Relaxed structures from a DFT study of MoOCl4 adsorbed on Co(0001), with a full layer of H in fcc hollows

They can include metastable forms and reference structures, such as a clean host or a free molecule. Learned potentials proposed many of the starting structures, and made any amorphous part.

A slab (Cl4Co64H16MoO, net moment 115 μB), relaxed in r2SCAN+rVV10 with the first 32 atoms held:
86
Lattice="9.8533 0 0 -4.9267 8.5332 0 0 0 28" pbc="T T F"
Co 0 1.422 5
Co 2.463 1.422 5
Co 4.927 1.422 5
Co 7.39 1.422 5
Co -1.232 3.555 5
Co 1.232 3.555 5
Co 3.695 3.555 5
Co 6.158 3.555 5
Co -2.463 5.689 5
Co 0 5.689 5
Co 2.463 5.689 5
Co 4.927 5.689 5
Co -3.695 7.822 5
Co -1.232 7.822 5
Co 1.232 7.822 5
Co 3.695 7.822 5
Co 1.232 0.711 7.001
Co 3.695 0.711 7.001
Co 6.158 0.711 7.001
Co 8.622 0.711 7.001
Co 0 2.844 7.001
Co 2.463 2.844 7.001
Co 4.927 2.844 7.001
Co 7.39 2.844 7.001
Co -1.232 4.978 7.001
Co 1.232 4.978 7.001
Co 3.695 4.978 7.001
Co 6.158 4.978 7.001
Co -2.463 7.111 7.001
Co 0 7.111 7.001
Co 2.463 7.111 7.001
Co 4.927 7.111 7.001
Co 7.368 1.435 9.046
Co 4.905 5.7 9.047
Co -0.019 1.434 9.051
Co 2.442 1.434 9.054
Co 4.904 1.436 9.053
Co -1.254 3.568 9.05
Co 1.213 3.568 9.051
Co 3.674 3.566 9.053
Co 6.134 3.566 9.052
Co -2.484 5.7 9.051
Co -0.022 5.7 9.052
Co 2.442 5.703 9.054
Co -3.715 7.836 9.051
Co -1.251 7.837 9.05
Co 1.212 7.834 9.053
Co 3.672 7.833 9.05
Co 1.207 0.722 11.039
Co 3.68 0.726 11.038
Co 6.126 0.728 11.03
Co 8.601 0.725 11.019
Co -0.019 2.868 11.024
Co 2.447 2.862 11.04
Co 4.902 2.857 11.046
Co 7.364 2.861 11.027
Co -1.252 4.99 11.049
Co 1.209 4.981 11.036
Co 3.671 4.98 11.032
Co 6.139 4.985 11.026
Co -2.474 7.119 11.024
Co -0.031 7.126 11.036
Co 2.442 7.123 11.038
Co 4.905 7.124 11.022
H 7.362 0.038 11.926
H -1.237 2.154 11.918
H 1.208 2.166 11.941
H -3.701 6.42 11.92
H 1.188 6.398 11.932
H 3.694 6.389 11.929
H -2.464 8.53 11.937
H 4.884 8.53 11.941
H 4.913 0.005 11.97
H 3.669 2.141 11.974
H 6.138 2.142 11.958
H -0.021 4.278 11.973
H 2.444 4.284 11.971
H 4.905 4.279 11.958
H 7.375 4.279 11.963
H -1.251 6.407 11.972
Cl 1.298 0.761 14.511
Cl 8.081 1.615 14.539
Cl 5.377 6.222 14.542
Cl 2.313 7.08 14.484
Mo 4.266 8.186 15.135
O 4.258 8.182 16.781

A slab (Cl4Co64H16MoO, net moment 115 μB), relaxed in r2SCAN+rVV10 with the first 32 atoms held:
86
Lattice="9.8533 0 0 -4.9267 8.5332 0 0 0 28" pbc="T T F"
Co 0 1.422 5
Co 2.463 1.422 5
Co 4.927 1.422 5
Co 7.39 1.422 5
Co -1.232 3.555 5
Co 1.232 3.555 5
Co 3.695 3.555 5
Co 6.158 3.555 5
Co -2.463 5.689 5
Co 0 5.689 5
Co 2.463 5.689 5
Co 4.927 5.689 5
Co -3.695 7.822 5
Co -1.232 7.822 5
Co 1.232 7.822 5
Co 3.695 7.822 5
Co 1.232 0.711 7.001
Co 3.695 0.711 7.001
Co 6.158 0.711 7.001
Co 8.622 0.711 7.001
Co 0 2.844 7.001
Co 2.463 2.844 7.001
Co 4.927 2.844 7.001
Co 7.39 2.844 7.001
Co -1.232 4.978 7.001
Co 1.232 4.978 7.001
Co 3.695 4.978 7.001
Co 6.158 4.978 7.001
Co -2.463 7.111 7.001
Co 0 7.111 7.001
Co 2.463 7.111 7.001
Co 4.927 7.111 7.001
Co -1.254 3.568 9.045
Co 1.212 3.568 9.044
Co -0.02 1.431 9.051
Co 2.442 1.433 9.054
Co 4.906 1.437 9.053
Co 7.37 1.434 9.052
Co 3.676 3.568 9.052
Co 6.134 3.569 9.05
Co -2.485 5.699 9.052
Co -0.022 5.702 9.054
Co 2.444 5.701 9.051
Co 4.907 5.703 9.053
Co -3.715 7.835 9.053
Co -1.252 7.835 9.051
Co 1.21 7.834 9.052
Co 3.674 7.835 9.052
Co 1.212 0.724 11.037
Co 3.683 0.727 11.035
Co 6.129 0.727 11.03
Co 8.598 0.727 11.033
Co -0.021 2.862 11.018
Co 2.449 2.853 11.024
Co 7.359 2.856 11.019
Co -1.247 4.993 11.03
Co 1.205 4.998 11.027
Co 3.683 4.997 11.032
Co 6.129 4.997 11.038
Co -2.484 7.113 11.032
Co -0.019 7.124 11.048
Co 2.44 7.111 11.037
Co 4.904 7.114 11.039
Co 4.905 2.855 11.052
H -1.24 2.176 11.926
H 1.194 2.166 11.931
H -0.008 4.262 11.944
H 2.453 4.29 11.916
H 7.358 4.279 11.925
H -2.456 8.529 11.926
H 2.421 8.529 11.924
H 4.903 8.523 11.935
H 4.909 0.011 11.969
H 3.677 2.139 11.972
H 6.143 2.141 11.967
H 4.906 4.274 11.972
H -1.25 6.417 11.963
H 1.211 6.412 11.975
H 3.674 6.416 11.974
H 6.143 6.417 11.972
Cl 1.449 0.478 14.493
Cl 8.149 0.82 14.495
Cl 1.802 3.642 14.579
Cl -1.37 3.986 14.58
Mo 0.044 2.224 15.153
O 0.039 2.181 16.798

A slab (Cl4Co64H16MoO, net moment 113.9 μB), relaxed in r2SCAN+rVV10 with the first 32 atoms held:
86
Lattice="9.8533 0 0 -4.9267 8.5332 0 0 0 28" pbc="T T F"
Co 0 1.422 5
Co 2.463 1.422 5
Co 4.927 1.422 5
Co 7.39 1.422 5
Co -1.232 3.555 5
Co 1.232 3.555 5
Co 3.695 3.555 5
Co 6.158 3.555 5
Co -2.463 5.689 5
Co 0 5.689 5
Co 2.463 5.689 5
Co 4.927 5.689 5
Co -3.695 7.822 5
Co -1.232 7.822 5
Co 1.232 7.822 5
Co 3.695 7.822 5
Co 1.232 0.711 7.001
Co 3.695 0.711 7.001
Co 6.158 0.711 7.001
Co 8.622 0.711 7.001
Co 0 2.844 7.001
Co 2.463 2.844 7.001
Co 4.927 2.844 7.001
Co 7.39 2.844 7.001
Co -1.232 4.978 7.001
Co 1.232 4.978 7.001
Co 3.695 4.978 7.001
Co 6.158 4.978 7.001
Co -2.463 7.111 7.001
Co 0 7.111 7.001
Co 2.463 7.111 7.001
Co 4.927 7.111 7.001
Co -0.041 1.419 9.027
Co 2.474 1.419 9.034
Co 4.92 1.434 9.039
Co 7.365 1.433 9.033
Co -1.249 3.567 9.032
Co 1.218 3.596 9.034
Co 3.679 3.562 9.038
Co 6.14 3.571 9.045
Co -2.485 5.697 9.047
Co -0.02 5.701 9.038
Co 2.448 5.702 9.039
Co -3.711 7.83 9.04
Co -1.247 7.823 9.041
Co 1.216 7.83 9.043
Co 3.678 7.825 9.037
Co 4.911 5.7 9.051
H 1.233 2.135 10.122
Co 3.717 0.7 11.002
Co 6.127 0.705 11.05
Co 8.571 0.697 10.991
Co 4.923 2.864 11.014
Co 7.347 2.867 11.001
Co -1.278 5.006 11.017
Co 1.215 5.019 11.014
Co 3.702 5.002 11.018
Co 6.135 4.988 11.038
Co -2.477 7.101 11.021
Co -0.031 7.142 11.037
Co 2.456 7.131 11.016
Co 4.902 7.099 11.029
Co 1.201 0.71 11.11
Co -0.012 2.855 11.085
Co 2.448 2.86 11.133
H 3.726 2.127 11.927
H 6.139 2.122 11.942
H 8.576 2.142 11.864
H -0.069 4.299 11.897
H 2.498 4.317 11.923
H 7.361 4.284 11.946
H 1.216 6.479 11.904
H -2.45 8.517 11.919
H 4.876 8.498 11.932
H 4.915 4.279 11.96
H -1.229 6.406 11.969
H 3.657 6.41 11.961
H 6.139 6.406 11.956
H -0.004 8.532 12.008
H 2.415 8.526 11.955
Cl 1.298 2.118 13.304
Cl 1.203 5.187 14.273
Cl 8.138 1.683 14.404
Mo -0.176 3.381 14.873
Cl -1.932 4.858 14.975
O 0.314 3.037 16.405

A slab (Cl4Co64H16MoO, net moment 98.5 μB), relaxed in rev-vdW-DF2 with the first 32 atoms held:
86
Lattice="9.8918 0 0 -4.9459 8.5665 0 0 0 28.1092" pbc="T T F"
Co 0 1.428 5.019
Co 2.473 1.428 5.019
Co 4.946 1.428 5.019
Co 7.419 1.428 5.019
Co -1.237 3.569 5.019
Co 1.237 3.569 5.019
Co 3.709 3.569 5.019
Co 6.182 3.569 5.019
Co -2.473 5.711 5.019
Co 0 5.711 5.019
Co 2.473 5.711 5.019
Co 4.946 5.711 5.019
Co -3.709 7.853 5.019
Co -1.237 7.853 5.019
Co 1.237 7.853 5.019
Co 3.709 7.853 5.019
Co 1.237 0.714 7.028
Co 3.709 0.714 7.028
Co 6.182 0.714 7.028
Co 8.656 0.714 7.028
Co 0 2.855 7.028
Co 2.473 2.855 7.028
Co 4.946 2.855 7.028
Co 7.419 2.855 7.028
Co -1.237 4.997 7.028
Co 1.237 4.997 7.028
Co 3.709 4.997 7.028
Co 6.182 4.997 7.028
Co -2.473 7.139 7.028
Co 0 7.139 7.028
Co 2.473 7.139 7.028
Co 4.946 7.139 7.028
Co 0 1.429 9.047
Co 4.944 1.429 9.048
Co 7.417 1.429 9.046
Co -1.238 3.571 9.048
Co 1.237 3.571 9.047
Co 3.708 3.569 9.048
Co 6.18 3.57 9.049
Co -2.474 5.712 9.048
Co -0.001 5.711 9.05
Co 4.945 5.711 9.048
Co -3.71 7.854 9.049
Co -1.237 7.854 9.047
Co 1.235 7.853 9.049
Co 3.708 7.853 9.048
Co 2.472 1.429 9.051
Co 2.471 5.712 9.05
Co 1.235 0.715 11.033
Co 3.709 0.714 11.033
Co 6.178 0.717 11.027
Co 8.653 0.714 11.022
Co -0.001 2.859 11.025
Co 2.472 2.859 11.032
Co 4.944 2.857 11.035
Co 7.416 2.858 11.027
Co -1.238 4.998 11.035
Co 1.234 4.997 11.032
Co 3.707 4.996 11.03
Co 6.183 4.996 11.027
Co -2.472 7.14 11.028
Co -0.004 7.14 11.031
Co 2.472 7.14 11.033
Co 4.942 7.139 11.027
H 7.414 0.019 11.941
H 9.871 0 11.945
H -1.233 2.143 11.937
H 1.229 2.159 11.948
H -3.706 6.431 11.94
H 1.221 6.422 11.947
H 3.708 6.417 11.946
H 4.944 0.001 11.957
H 3.701 2.143 11.958
H 6.176 2.143 11.954
H -0.007 4.284 11.957
H 2.468 4.289 11.958
H 4.941 4.288 11.954
H 7.415 4.287 11.957
H -1.243 6.428 11.957
H -2.47 8.562 11.952
Cl 1.261 0.842 14.634
Cl 5.277 6.367 14.639
Cl 2.242 7.299 14.641
Cl 8.111 1.775 14.677
Mo 4.226 8.352 15.25
O 4.236 8.341 16.911

A slab (Cl4Co64H16MoO, net moment 100.3 μB), relaxed in vdW-DF2 with the first 32 atoms held:
86
Lattice="10.2031 0 0 -5.1016 8.8362 0 0 0 28.994" pbc="T T F"
Co 0 1.472 5.178
Co 2.55 1.472 5.178
Co 5.102 1.472 5.178
Co 7.652 1.472 5.178
Co -1.276 3.681 5.178
Co 1.276 3.681 5.178
Co 3.826 3.681 5.178
Co 6.377 3.681 5.178
Co -2.55 5.891 5.178
Co 0 5.891 5.178
Co 2.55 5.891 5.178
Co 5.102 5.891 5.178
Co -3.826 8.1 5.178
Co -1.276 8.1 5.178
Co 1.276 8.1 5.178
Co 3.826 8.1 5.178
Co 1.276 0.736 7.25
Co 3.826 0.736 7.25
Co 6.377 0.736 7.25
Co 8.928 0.736 7.25
Co 0 2.945 7.25
Co 2.55 2.945 7.25
Co 5.102 2.945 7.25
Co 7.652 2.945 7.25
Co -1.276 5.155 7.25
Co 1.276 5.155 7.25
Co 3.826 5.155 7.25
Co 6.377 5.155 7.25
Co -2.55 7.363 7.25
Co 0 7.363 7.25
Co 2.55 7.363 7.25
Co 5.102 7.363 7.25
Co -0.001 1.475 9.333
Co 2.549 1.475 9.335
Co 5.099 1.475 9.334
Co 7.648 1.475 9.331
Co -1.278 3.684 9.333
Co 1.274 3.683 9.333
Co 3.824 3.682 9.333
Co 6.373 3.682 9.334
Co -2.553 5.891 9.333
Co -0.003 5.892 9.336
Co 2.548 5.892 9.334
Co 5.099 5.89 9.33
Co -3.827 8.102 9.331
Co -1.276 8.102 9.333
Co 1.272 8.101 9.335
Co 3.822 8.101 9.331
Co 1.272 0.739 11.381
Co 3.825 0.738 11.383
Co 6.369 0.74 11.38
Co 8.923 0.739 11.371
Co 5.098 2.947 11.387
Co -0.002 2.951 11.378
Co 2.547 2.95 11.384
Co 7.647 2.951 11.378
Co -1.279 5.157 11.386
Co 1.27 5.154 11.383
Co 3.822 5.152 11.378
Co 6.374 5.155 11.377
Co -2.55 7.365 11.375
Co -0.006 7.366 11.384
Co 2.547 7.366 11.381
Co 5.097 7.365 11.366
H -3.833 6.638 12.248
H 5.095 0.003 12.278
H 7.64 0.013 12.255
H -1.279 2.219 12.252
H 1.265 2.223 12.265
H 3.816 2.212 12.277
H 6.37 2.214 12.273
H -0.009 4.422 12.277
H 2.543 4.426 12.276
H 5.092 4.423 12.272
H 7.646 4.423 12.275
H -1.285 6.631 12.277
H 1.259 6.627 12.265
H 3.83 6.625 12.251
H -2.55 8.834 12.261
H 5.084 8.83 12.254
Cl 1.44 0.726 15.091
Cl 8.482 1.464 15.103
Cl 5.808 6.398 15.132
Cl 2.647 7.14 15.099
Mo 4.594 8.353 15.735
O 4.592 8.364 17.416
